Relaxed structures from a DFT study of these cases:
- an O vacancy with added H near the interface of Al2O3 on GaN(0001)
- an O vacancy near the interface of Al2O3 on GaN(0001)

They can include metastable forms and reference structures, such as a clean host or a free molecule. Learned potentials proposed many of the starting structures, and made any amorphous part.

A periodic cell (Al52Ga75H5N75O78, charge +3), relaxed in r2SCAN:
285
Lattice="11.4785 0 0 -0.4415 11.47 0 -0.3313 -0.3754 23.6772" pbc="T T T"
N 3.436 0.884 0.004
N 7.862 5.499 0.043
N 0.804 10.086 0.049
N 8.742 2.459 0.127
N 2.528 4.002 0.113
N 10.955 4.787 0.148
N 6.548 0.171 0.247
N 0.344 1.687 0.208
N 4.755 6.264 0.171
N 6.968 8.551 0.159
N 3.913 9.359 0.197
N 1.689 7.059 0.267
N 10.051 7.832 0.302
N 9.164 10.885 0.308
Ga 5.173 1.484 0.697
Ga 2.164 2.189 0.729
Ga 7.361 3.74 0.692
Ga 10.48 3.005 0.784
Ga 4.32 4.468 0.768
Ga 1.227 5.244 0.826
Ga 9.576 6.005 0.82
Ga 6.559 6.749 0.785
Ga 3.486 7.567 0.831
Ga 0.349 8.355 0.848
Ga 5.677 9.827 0.837
Ga 2.554 10.621 0.764
Ga 10.977 11.337 0.815
Ga 8.308 0.732 0.868
Ga 8.69 9.08 0.901
N 5.198 1.441 2.685
N 2.123 2.199 2.696
N 10.514 2.971 2.736
N 7.407 3.73 2.692
N 4.319 4.489 2.731
N 6.539 6.785 2.746
N 2.553 10.617 2.725
N 8.3 0.691 2.796
N 1.237 5.262 2.766
N 9.62 6.014 2.769
N 3.447 7.558 2.77
N 0.364 8.328 2.785
N 8.733 9.086 2.823
N 5.659 9.851 2.775
N 10.968 11.372 2.757
Ga 5.653 3.215 3.342
Ga 6.52 0.18 3.374
Ga 3.444 0.93 3.35
Ga 0.363 1.696 3.368
Ga 8.74 2.486 3.376
Ga 2.56 3.974 3.369
Ga 10.95 4.748 3.395
Ga 7.851 5.499 3.371
Ga 4.773 6.271 3.368
Ga 1.683 7.042 3.405
Ga 10.068 7.799 3.401
Ga 6.967 8.566 3.412
Ga 3.881 9.352 3.379
Ga 0.808 10.109 3.412
Ga 9.193 10.879 3.401
N 6.534 0.17 5.331
N 3.436 0.925 5.317
N 0.36 1.691 5.333
N 8.761 2.47 5.341
N 5.659 3.22 5.313
N 2.554 3.979 5.337
N 7.866 5.516 5.332
N 4.774 6.285 5.333
N 3.88 9.347 5.34
N 10.956 4.746 5.359
N 1.678 7.037 5.363
N 10.074 7.8 5.36
N 6.981 8.582 5.361
N 0.801 10.1 5.364
N 9.204 10.872 5.355
Ga 8.311 0.676 5.942
Ga 5.2 1.438 5.935
Ga 7.426 3.735 5.947
Ga 4.328 4.494 5.926
Ga 6.547 6.792 5.949
Ga -0.072 -0.087 5.988
Ga 2.119 2.194 5.967
Ga 10.529 2.963 5.984
Ga 1.237 5.253 5.985
Ga 9.628 6.018 5.976
Ga 3.446 7.56 5.955
Ga 0.355 8.317 5.985
Ga 8.758 9.087 5.973
Ga 5.647 9.857 5.957
Ga 2.562 10.618 5.978
N 8.323 0.666 7.901
N 5.192 1.434 7.894
N 2.116 2.191 7.942
N 7.441 3.74 7.914
N 4.329 4.503 7.891
N 6.562 6.813 7.911
N 3.44 7.56 7.928
N 8.775 9.086 7.941
N 5.642 9.86 7.924
N 2.556 10.611 7.948
N -0.054 -0.096 7.958
N 10.551 2.959 7.97
N 1.231 5.25 7.979
N 9.63 6.012 7.952
N 0.355 8.307 7.952
Ga 6.548 0.187 8.496
Ga 8.767 2.443 8.513
Ga 5.662 3.217 8.457
Ga 2.579 3.966 8.53
Ga 7.859 5.532 8.549
Ga 4.795 6.292 8.471
Ga 6.995 8.611 8.518
Ga 3.879 9.344 8.549
Ga 3.435 0.923 8.56
Ga 0.376 1.664 8.622
Ga 10.933 4.751 8.6
Ga 1.678 7.046 8.551
Ga 10.075 7.789 8.582
Ga 0.802 10.078 8.596
Ga 9.214 10.878 8.558
N 6.541 0.227 10.443
N 5.675 3.221 10.405
N 4.818 6.306 10.424
N 3.42 0.921 10.543
N 8.78 2.45 10.463
N 2.61 3.964 10.517
N 7.816 5.553 10.547
N 6.997 8.672 10.49
N 3.864 9.323 10.549
N 9.238 10.89 10.517
N 1.681 7.02 10.562
N 10.069 7.761 10.557
N 0.811 10.015 10.575
N 0.382 1.635 10.652
N 10.918 4.762 10.658
Ga 5.204 1.471 11.019
Ga 7.438 3.715 10.978
Ga 4.411 4.516 10.977
Ga 1.27 5.22 11.033
Ga 3.46 7.512 11.035
Ga 5.635 9.947 11.038
Ga 10.505 2.919 11.121
Ga 6.525 6.903 11.076
Ga 8.792 9.128 11.086
Ga 8.312 0.668 11.153
Ga 2.144 2.208 11.234
Ga 0.338 8.246 11.227
Ga 2.537 10.6 11.186
Ga 9.532 6.045 11.285
Ga -0.498 11.274 11.27
H 8.328 0.628 12.693
O 7.375 3.332 12.815
O 5.001 1.677 12.921
O 4.687 4.49 12.861
O 3.721 6.899 12.883
H 4.699 6.879 12.912
O 6.395 7.548 12.947
O 9.015 8.991 12.939
O 5.292 10.291 12.872
O 1.486 5.11 12.995
O 1.864 2.54 13.12
O 10.426 3.036 13.085
O 8.901 6.175 13.148
O -0.269 10.719 13.083
O 2.538 10.936 13.059
O 0.196 7.876 13.162
Al 5.743 3.189 13.566
Al 4.574 0.073 13.706
Al 8.104 7.707 13.698
Al 8.771 2.913 13.84
Al 0.485 3.653 13.807
Al 3.305 5.303 13.772
Al 5.599 8.918 13.9
Al 10.552 9.221 14.043
Al 0.803 6.488 14.052
Al 1.116 11.135 14.242
Al 2.659 2.483 14.735
O -0.353 5.229 14.727
O 8.655 1.383 14.754
Al 9.268 5.771 14.914
O 3.733 3.931 15.008
O 2.33 6.292 14.954
O 7.063 8.713 14.986
O 4.34 8.942 15.02
O 5.62 0.295 15.096
O 3.21 0.849 15.109
O 8.804 4.075 15.117
O 9.67 7.641 15.108
O 0.486 0.823 15.181
O 6.447 2.972 15.199
O 0.77 9.673 15.229
O 9.517 10.302 15.193
Al 10.184 0.558 15.33
O 1.177 3.223 15.444
Al 7.046 1.162 15.629
O 7.319 6.029 15.641
Al 8.138 9.735 16.066
Al 7.335 4.234 16.281
Al 6.788 7.499 16.419
Al 4.554 0.815 16.521
Al -0.254 4.983 16.582
O 7.347 11.151 16.625
Al 0.545 1.969 16.72
Al 4.244 4.055 16.749
Al 2.236 6.533 16.693
Al 4.056 9.07 16.69
O 10.291 1.411 16.848
O 9.618 5.782 16.859
O 0.525 6.489 16.914
Al 1.004 9.296 16.932
O 2.499 8.241 16.96
Al 9.836 7.567 17.062
O 6.156 1.449 17.226
O 3.785 2.398 17.183
O 8.157 8.339 17.168
O 5.845 4.542 17.363
O 5.339 7.913 17.35
O 10.806 9.003 17.44
O 3.977 10.707 17.415
O -0.135 3.527 17.538
O 3.141 5.262 17.484
O 8.443 3.8 17.724
Al 9.552 2.479 18.049
Al 7.16 0.407 18.142
O 1.516 1.396 18.103
O 1.58 9.942 18.529
Al 9.031 5.34 18.686
O 8.487 1.238 18.82
Al 3.29 2.333 18.928
O 9.746 7.184 18.92
Al 5.066 7.649 19.135
Al 10.286 9.371 19.138
Al 5.866 4.625 19.232
O 5.892 10.795 19.247
Al 1.541 0.033 19.275
O 2.102 3.67 19.327
O 8.676 10.153 19.347
O -0.625 11.069 19.349
Al 0.284 3.492 19.448
O 10.677 4.959 19.436
Al 2.906 5.308 19.436
O 1.664 6.646 19.43
O 3.749 8.806 19.379
Al 4.07 10.652 19.364
O 10.57 2.2 19.524
O 4.628 5.992 19.454
O 3.41 0.633 19.562
O 4.772 3.259 19.638
Al 1.936 8.461 19.645
Al 9.856 0.53 19.728
O 7.518 5.212 19.681
Al -0.2 6.662 19.817
O 6.526 8.106 19.913
Al 7.113 9.712 19.893
O 0.109 8.506 20.055
O 1.594 -0.252 21.168
O 6.724 2.083 21.336
O 0.533 3.651 21.33
O 3.028 5.128 21.322
O 3.959 10.619 21.311
O 9.316 0.633 21.445
O 5.799 4.756 21.509
O 2.04 8.657 21.458
O 3.404 2.287 21.575
Al 5.232 2.924 21.586
O 8.957 3.862 21.586
O 10.777 6.321 21.551
Al 3.175 0.466 21.732
Al 7.6 5.13 21.671
O 8.027 6.92 21.717
O 4.834 7.644 21.712
O 10.032 9.269 21.733
O 7.246 9.761 21.651
Al 0.485 9.606 21.79
Al 8.334 2.136 21.92
Al 2.228 3.635 21.916
Al 6.642 8.07 21.909
Al 10.596 4.528 21.957
Al 4.477 5.891 21.99
Al 3.662 9.004 22.028
Al 9.633 7.53 22.159
Al 8.77 10.48 22.173
H 6.256 -0.228 22.903
H -0.006 1.288 22.864
H 1.352 6.705 22.923
N 5.266 2.865 23.663

A periodic cell (Al52Ga75H5N75O78, charge +3), relaxed in r2SCAN:
285
Lattice="11.4785 0 0 -0.4415 11.47 0 -0.3313 -0.3754 23.6772" pbc="T T T"
N 3.437 0.869 0.002
N 7.862 5.49 0.041
N 0.804 10.075 0.05
N 8.741 2.449 0.122
N 2.532 3.987 0.108
N 10.955 4.779 0.149
N 6.548 0.162 0.245
N 0.343 1.679 0.205
N 4.759 6.25 0.175
N 6.97 8.541 0.159
N 3.916 9.345 0.202
N 1.69 7.048 0.268
N 10.051 7.823 0.301
N 9.164 10.874 0.302
Ga 5.173 1.475 0.695
Ga 2.163 2.177 0.725
Ga 7.36 3.732 0.687
Ga 10.477 2.998 0.782
Ga 4.32 4.457 0.768
Ga 1.228 5.232 0.821
Ga 9.575 5.997 0.819
Ga 6.561 6.741 0.786
Ga 3.488 7.555 0.832
Ga 0.348 8.345 0.848
Ga 5.679 9.819 0.838
Ga 2.555 10.608 0.763
Ga 10.975 11.329 0.81
Ga 8.308 0.723 0.863
Ga 8.691 9.072 0.899
N 5.193 1.446 2.683
N 2.117 2.201 2.693
N 10.506 2.974 2.734
N 7.399 3.733 2.69
N 4.313 4.491 2.731
N 6.533 6.787 2.747
N 2.548 10.619 2.724
N 8.295 0.694 2.792
N 1.232 5.263 2.764
N 9.612 6.016 2.769
N 3.442 7.559 2.771
N 0.357 8.329 2.785
N 8.726 9.088 2.822
N 5.655 9.854 2.776
N 10.96 11.376 2.752
Ga 3.438 0.936 3.346
Ga 5.646 3.22 3.345
Ga 6.515 0.186 3.371
Ga 0.355 1.7 3.363
Ga 8.732 2.49 3.375
Ga 2.555 3.977 3.369
Ga 10.943 4.751 3.392
Ga 7.842 5.503 3.375
Ga 4.768 6.273 3.369
Ga 1.678 7.044 3.402
Ga 10.06 7.802 3.399
Ga 6.96 8.567 3.413
Ga 3.876 9.354 3.376
Ga 0.8 10.113 3.405
Ga 9.186 10.883 3.398
N 6.522 0.19 5.33
N 3.427 0.945 5.312
N 0.348 1.706 5.329
N 8.747 2.486 5.342
N 5.647 3.241 5.319
N 2.548 3.994 5.339
N 7.848 5.531 5.339
N 4.762 6.3 5.334
N 3.869 9.362 5.338
N 10.941 4.76 5.356
N 1.667 7.051 5.361
N 10.058 7.813 5.358
N 6.967 8.591 5.363
N 0.786 10.117 5.356
N 9.189 10.886 5.352
Ga 8.299 0.694 5.943
Ga 5.188 1.458 5.935
Ga 4.318 4.517 5.938
Ga 11.391 -0.07 5.982
Ga 2.106 2.21 5.962
Ga 10.516 2.978 5.983
Ga 7.414 3.751 5.956
Ga 1.223 5.266 5.978
Ga 9.612 6.03 5.976
Ga 6.528 6.806 5.964
Ga 3.435 7.575 5.953
Ga 0.34 8.333 5.973
Ga 8.742 9.102 5.971
Ga 5.639 9.875 5.95
Ga 2.548 10.639 5.963
N 8.31 0.694 7.904
N 5.176 1.471 7.898
N 2.097 2.219 7.938
N 7.424 3.766 7.925
N 4.315 4.545 7.913
N 6.528 6.835 7.934
N 3.422 7.592 7.928
N 0.331 8.336 7.938
N 8.75 9.111 7.937
N 5.634 9.893 7.914
N 2.535 10.65 7.929
N -0.077 -0.067 7.951
N 10.534 2.981 7.97
N 1.213 5.27 7.967
N 9.607 6.031 7.952
Ga 6.533 0.22 8.492
Ga 8.752 2.47 8.523
Ga 5.645 3.253 8.471
Ga 2.562 3.992 8.524
Ga 4.762 6.337 8.519
Ga 1.653 7.071 8.525
Ga 6.973 8.635 8.527
Ga 3.864 9.389 8.516
Ga 3.418 0.957 8.553
Ga 0.359 1.689 8.623
Ga 10.916 4.773 8.597
Ga 7.835 5.56 8.568
Ga 10.049 7.813 8.567
Ga 0.784 10.11 8.572
Ga 9.195 10.899 8.562
N 6.525 0.274 10.441
N 5.648 3.277 10.427
N 3.403 0.971 10.54
N 8.769 2.485 10.475
N 2.596 3.994 10.511
N 4.748 6.383 10.52
N 1.644 7.054 10.515
N 10.033 7.789 10.534
N 6.966 8.698 10.494
N 3.851 9.409 10.493
N 0.793 10.06 10.547
N 9.218 10.912 10.525
N 7.786 5.59 10.562
N 0.368 1.661 10.659
N 10.911 4.786 10.656
Ga 5.187 1.516 11.02
Ga 7.423 3.75 10.997
Ga 4.378 4.569 10.995
Ga 1.26 5.254 11.007
Ga 3.396 7.643 11.024
Ga 5.62 9.988 11.013
Ga 10.498 2.948 11.142
Ga 6.491 6.936 11.142
Ga 8.759 9.147 11.095
Ga 8.297 0.701 11.155
Ga 2.124 2.248 11.234
Ga 0.298 8.293 11.159
Ga 2.518 10.649 11.152
Ga -0.073 -0.171 11.273
Ga 9.527 6.067 11.279
H 8.3 0.646 12.694
O 7.351 3.337 12.825
O 4.982 1.698 12.931
O 4.676 4.57 12.899
O 3.004 7.601 12.916
O 9.017 8.98 12.943
O 5.3 10.282 12.862
O 1.6 5.191 12.984
O 6.479 7.552 12.967
O 2.551 10.921 13.033
O 1.897 2.637 13.134
O 10.442 3.047 13.092
O 8.966 6.153 13.131
O 0.203 7.94 13.093
O -0.265 10.726 13.088
Al 5.731 3.198 13.607
H 3.468 8.116 13.642
Al 4.589 0.073 13.69
Al 1.49 6.915 13.678
Al 8.162 7.664 13.737
Al 8.772 2.918 13.838
Al 0.469 3.747 13.877
Al 3.271 4.967 13.891
Al 5.702 8.912 13.866
Al 10.551 9.197 14.015
Al 1.141 11.07 14.239
O 8.689 1.378 14.747
Al 2.609 2.336 14.755
O -0.308 5.116 14.785
Al 9.451 5.728 14.851
O 4.33 8.803 14.895
O 3.809 3.694 15.033
O 2.579 6.215 14.965
O 7.081 8.733 15.015
O 5.654 0.253 15.08
O 3.233 0.735 15.105
O 8.782 4.101 15.088
O 9.65 7.625 15.091
O 0.554 0.79 15.189
O 6.478 2.943 15.214
O 0.829 9.585 15.202
O 9.562 10.291 15.196
Al 10.229 0.552 15.308
O 1.228 3.182 15.483
Al 7.074 1.148 15.625
O 7.269 6.021 15.679
Al 8.18 9.732 16.075
Al 7.365 4.253 16.272
Al 6.804 7.497 16.424
Al 4.584 0.745 16.525
Al -0.196 4.964 16.586
Al 4.076 9.011 16.603
O 7.386 11.148 16.619
Al 2.309 6.443 16.699
O 10.324 1.393 16.834
Al 0.571 1.952 16.755
Al 4.299 3.927 16.794
O 9.666 5.77 16.853
O 2.543 8.175 16.9
Al 1.028 9.202 16.921
O 0.621 6.423 16.975
Al 9.818 7.542 17.053
O 6.166 1.401 17.222
O 3.796 2.29 17.219
O 8.17 8.339 17.181
O 5.342 7.911 17.327
O 5.877 4.463 17.387
O 10.823 8.956 17.42
O 4.004 10.623 17.37
O 3.187 5.154 17.488
O -0.112 3.503 17.561
O 8.481 3.785 17.711
Al 9.582 2.46 18.043
Al 7.186 0.381 18.14
O 1.529 1.356 18.129
O 1.598 9.873 18.509
Al 9.054 5.313 18.675
O 8.512 1.217 18.811
O 9.76 7.168 18.922
Al 3.291 2.274 18.958
Al 5.073 7.623 19.115
Al 10.295 9.32 19.128
Al 5.887 4.596 19.24
O 5.907 10.761 19.231
Al 1.557 -0.031 19.264
O 8.689 10.124 19.338
O -0.611 11.02 19.335
O 2.112 3.623 19.353
Al 2.935 5.254 19.443
O 4.646 5.966 19.44
O 3.756 8.766 19.396
Al 4.091 10.595 19.357
O 10.59 2.164 19.526
Al 0.293 3.465 19.46
O 10.684 4.932 19.455
O 1.698 6.603 19.456
O 3.432 0.563 19.551
O 4.773 3.236 19.644
Al 9.876 0.497 19.721
O 7.541 5.186 19.679
Al 1.951 8.415 19.665
Al -0.18 6.629 19.814
O 6.53 8.076 19.9
Al 7.127 9.677 19.881
O 0.125 8.471 20.054
O 1.608 -0.292 21.157
O 6.729 2.059 21.332
O 0.536 3.628 21.341
O 3.057 5.086 21.326
O 3.979 10.583 21.317
O 9.324 0.61 21.437
O 5.814 4.736 21.5
O 2.047 8.626 21.474
O 3.404 2.245 21.557
Al 5.236 2.901 21.58
O 8.963 3.841 21.588
O 10.787 6.305 21.553
O 7.256 9.735 21.64
Al 3.187 0.425 21.729
Al 7.612 5.113 21.663
O 8.034 6.904 21.714
O 4.846 7.617 21.719
O 10.042 9.249 21.729
Al 0.49 9.579 21.792
Al 8.34 2.115 21.914
Al 2.236 3.603 21.91
Al 6.647 8.049 21.908
Al 10.601 4.513 21.955
Al 4.492 5.866 21.996
Al 3.672 8.974 22.033
Al 9.64 7.512 22.155
Al 8.775 10.46 22.167
H 6.252 -0.238 22.9
H -0.009 1.284 22.861
H 1.353 6.698 22.924
N 5.265 2.854 23.655

A periodic cell (Al52Ga75H5N75O78, charge +3), relaxed in r2SCAN:
285
Lattice="11.4785 0 0 -0.4415 11.47 0 -0.3313 -0.3754 23.6772" pbc="T T T"
N 7.85 5.498 0.038
N 0.797 10.089 0.037
N 8.735 2.454 0.119
N 2.525 4.021 0.083
N 10.947 4.792 0.113
N 6.531 0.173 0.241
N 0.33 1.692 0.194
N 4.739 6.274 0.156
N 6.948 8.556 0.152
N 3.892 9.361 0.199
N 1.672 7.069 0.264
N 10.036 7.839 0.311
N 9.151 10.89 0.307
Ga 5.154 1.49 0.676
Ga 2.149 2.207 0.698
Ga 7.351 3.74 0.679
Ga 10.468 3.017 0.769
Ga 4.308 4.477 0.754
Ga 1.21 5.249 0.804
Ga 9.567 6.004 0.804
Ga 6.544 6.75 0.775
Ga 3.467 7.568 0.832
Ga 0.333 8.363 0.849
Ga 5.658 9.831 0.836
Ga 2.536 10.633 0.755
Ga 10.965 11.343 0.807
Ga 8.291 0.734 0.864
Ga 8.67 9.085 0.899
N 5.167 1.448 2.669
N 2.093 2.209 2.672
N 10.483 2.981 2.724
N 7.377 3.737 2.682
N 4.289 4.5 2.72
N 6.507 6.792 2.74
N 2.523 10.626 2.719
N 10.936 11.38 2.75
N 8.268 0.696 2.793
N 1.203 5.271 2.752
N 9.588 6.02 2.76
N 3.416 7.566 2.772
N 0.331 8.336 2.786
N 8.698 9.093 2.821
N 5.627 9.857 2.775
Ga 3.41 0.945 3.336
Ga 5.621 3.222 3.329
Ga 6.486 0.189 3.369
Ga 0.331 1.706 3.354
Ga 8.708 2.493 3.368
Ga 2.526 3.983 3.351
Ga 10.916 4.756 3.387
Ga 7.818 5.506 3.364
Ga 4.743 6.279 3.367
Ga 1.649 7.048 3.399
Ga 10.031 7.805 3.397
Ga 6.934 8.57 3.413
Ga 3.848 9.361 3.378
Ga 0.775 10.118 3.405
Ga 9.16 10.885 3.4
N 6.486 0.18 5.331
N 3.389 0.941 5.304
N 0.311 1.699 5.321
N 8.708 2.481 5.333
N 5.612 3.23 5.3
N 2.504 3.989 5.319
N 7.812 5.527 5.331
N 4.726 6.297 5.339
N 3.837 9.36 5.348
N 10.901 4.758 5.351
N 1.628 7.047 5.362
N 10.018 7.81 5.362
N 6.934 8.587 5.368
N 0.751 10.111 5.355
N 9.153 10.876 5.358
Ga 8.263 0.688 5.941
Ga 5.151 1.452 5.93
Ga 7.374 3.746 5.946
Ga 4.276 4.497 5.912
Ga 11.356 -0.077 5.983
Ga 2.067 2.207 5.956
Ga 10.475 2.971 5.975
Ga 1.183 5.257 5.973
Ga 9.571 6.027 5.979
Ga 6.498 6.801 5.963
Ga 3.393 7.572 5.95
Ga 0.299 8.33 5.976
Ga 8.705 9.094 5.99
Ga 5.61 9.867 5.959
Ga 2.507 10.638 5.963
N 8.265 0.679 7.901
N 5.132 1.452 7.89
N 2.052 2.208 7.928
N 7.369 3.756 7.913
N 4.26 4.506 7.874
N 6.486 6.823 7.942
N 3.369 7.582 7.945
N 0.279 8.324 7.944
N 5.605 9.87 7.94
N 2.485 10.637 7.933
N 11.361 -0.091 7.95
N 10.478 2.964 7.952
N 1.16 5.254 7.963
N 9.549 6.024 7.955
N 8.7 9.091 7.974
Ga 4.714 6.28 8.449
Ga 6.49 0.214 8.497
Ga 8.693 2.461 8.518
Ga 5.594 3.236 8.473
Ga 2.514 3.979 8.533
Ga 1.582 7.048 8.518
Ga 3.824 9.395 8.498
Ga 3.372 0.947 8.554
Ga 0.307 1.676 8.605
Ga 10.854 4.754 8.594
Ga 7.783 5.533 8.582
Ga 10.01 7.792 8.599
Ga 6.931 8.607 8.572
Ga 0.735 10.089 8.603
Ga 9.154 10.893 8.569
N 6.47 0.259 10.441
N 5.584 3.261 10.417
N 4.673 6.306 10.428
N 3.356 0.945 10.532
N 8.684 2.468 10.46
N 2.539 3.98 10.51
N 1.599 7.036 10.544
N 3.808 9.395 10.515
N 9.174 10.9 10.529
N 0.306 1.647 10.611
N 10.817 4.767 10.604
N 7.697 5.566 10.592
N 10.009 7.759 10.574
N 6.92 8.652 10.62
N 0.744 10.023 10.584
Ga 3.366 7.598 10.767
Ga 5.134 1.514 11.031
Ga 5.571 9.991 11.043
Ga 10.42 2.926 11.103
Ga 7.34 3.715 11.06
Ga 4.308 4.522 11.053
Ga 1.177 5.227 11.053
Ga 6.357 6.879 11.125
Ga 8.757 9.135 11.11
Ga 8.245 0.69 11.157
Ga 2.061 2.225 11.203
Ga 2.462 10.641 11.181
Ga -0.11 -0.164 11.28
Ga 9.447 6.036 11.287
Ga 0.277 8.25 11.281
H 8.234 0.614 12.691
O 4.904 1.77 12.921
O 7.296 3.29 12.872
O 4.939 4.741 12.863
O 1.219 5.082 12.884
O 5.437 7.452 12.903
O 9.133 9.06 12.95
O 5.266 10.367 12.882
O 10.35 2.936 13.029
O 1.792 2.484 13.068
O -0.234 10.821 13.106
O 2.554 10.917 13.055
O 8.803 6.184 13.164
O 0.25 7.907 13.198
Al 4.527 0.176 13.705
Al 5.626 3.25 13.744
Al 0.406 3.673 13.702
Al 4.519 6.181 13.813
Al 5.54 8.957 13.837
Al 8.718 2.822 13.852
Al 8.484 7.76 13.859
Al 1.006 6.451 14.042
Al 10.725 9.307 14.067
O 2.862 6.723 14.17
Al 1.611 -0.199 14.266
Al 2.705 2.569 14.603
O 11.044 5.109 14.578
O 8.659 1.263 14.746
H 3.419 8.806 14.735
O 7.036 8.576 14.765
O 4.105 3.602 14.937
Al 9.351 5.624 14.971
O 5.575 0.351 15.098
O 3.144 0.879 15.064
O 9.724 7.612 15.121
O 4.246 9.207 15.062
O 0.482 0.866 15.205
O 6.59 2.91 15.248
O 8.894 3.928 15.166
O 0.821 9.731 15.198
O 9.532 10.247 15.272
Al 10.198 0.528 15.364
O 1.238 3.323 15.374
O 4.947 6.453 15.51
Al 7.063 1.124 15.629
O 7.593 5.906 15.741
O 1.173 6.299 15.905
Al 8.063 9.623 16.018
Al 2.952 6.536 16.079
Al 7.452 4.149 16.32
Al 0.135 4.914 16.33
Al 6.501 7.197 16.258
Al 4.567 0.888 16.544
O 7.269 11.033 16.59
Al 0.606 2.008 16.703
Al 4.401 4.006 16.681
O 10.324 1.49 16.824
O 2.628 8.192 16.767
Al 1.061 9.146 16.84
O 10.05 5.769 16.851
Al 4.087 9.169 16.93
Al 9.693 7.505 17.031
O 8.019 8.192 17.033
O 6.216 1.429 17.242
O 3.852 2.402 17.252
O 3.232 5.228 17.297
O 5.968 4.48 17.401
O 5.417 8.098 17.413
O 10.885 8.779 17.392
O 0.078 3.6 17.533
O 3.991 10.819 17.483
O 8.565 3.846 17.758
Al 7.195 0.346 18.124
O 1.562 1.369 18.067
Al 9.581 2.47 18.054
O 1.581 9.862 18.428
Al 9.112 5.316 18.715
O 8.537 1.188 18.772
O 9.696 7.136 18.916
Al 3.361 2.351 18.975
Al 10.331 9.341 19.043
Al 5.099 7.666 19.142
Al 1.575 -0.008 19.191
Al 5.911 4.622 19.241
O -0.599 11.039 19.229
O 2.171 3.691 19.302
Al 2.906 5.351 19.26
O 1.608 6.651 19.292
O 3.752 8.835 19.282
O 8.713 10.087 19.269
O 5.939 10.772 19.275
Al 0.348 3.496 19.403
O 4.639 5.998 19.355
Al 4.127 10.691 19.431
O 10.625 2.192 19.485
O 10.703 4.932 19.528
O 3.415 0.625 19.6
Al 1.925 8.443 19.604
Al 9.913 0.515 19.693
O 4.847 3.238 19.674
O 7.564 5.191 19.705
Al -0.219 6.66 19.829
Al 7.17 9.666 19.876
O 6.549 8.077 19.952
O 0.094 8.501 20.04
O 1.586 -0.29 21.109
O 6.736 2.067 21.349
O 0.563 3.629 21.306
O 3.02 5.18 21.252
O 3.962 10.604 21.32
O 9.349 0.622 21.408
O 2.046 8.633 21.414
O 3.403 2.301 21.549
O 5.798 4.784 21.495
Al 5.248 2.929 21.571
O 8.965 3.845 21.584
O 10.794 6.345 21.567
O 7.282 9.753 21.635
Al 3.151 0.473 21.694
Al 7.61 5.13 21.66
O 8.035 6.919 21.735
O 4.816 7.653 21.679
O 10.045 9.273 21.747
Al 0.477 9.59 21.77
Al 8.349 2.127 21.912
Al 2.251 3.676 21.873
Al 10.614 4.522 21.897
Al 6.645 8.069 21.904
Al 4.456 5.899 21.972
Al 3.646 8.994 22.039
Al 9.633 7.538 22.169
Al 8.787 10.484 22.173
H -0.026 1.298 22.85
H 6.244 -0.228 22.897
H 1.335 6.717 22.921
N 5.256 2.872 23.65
N 3.085 0.515 23.652
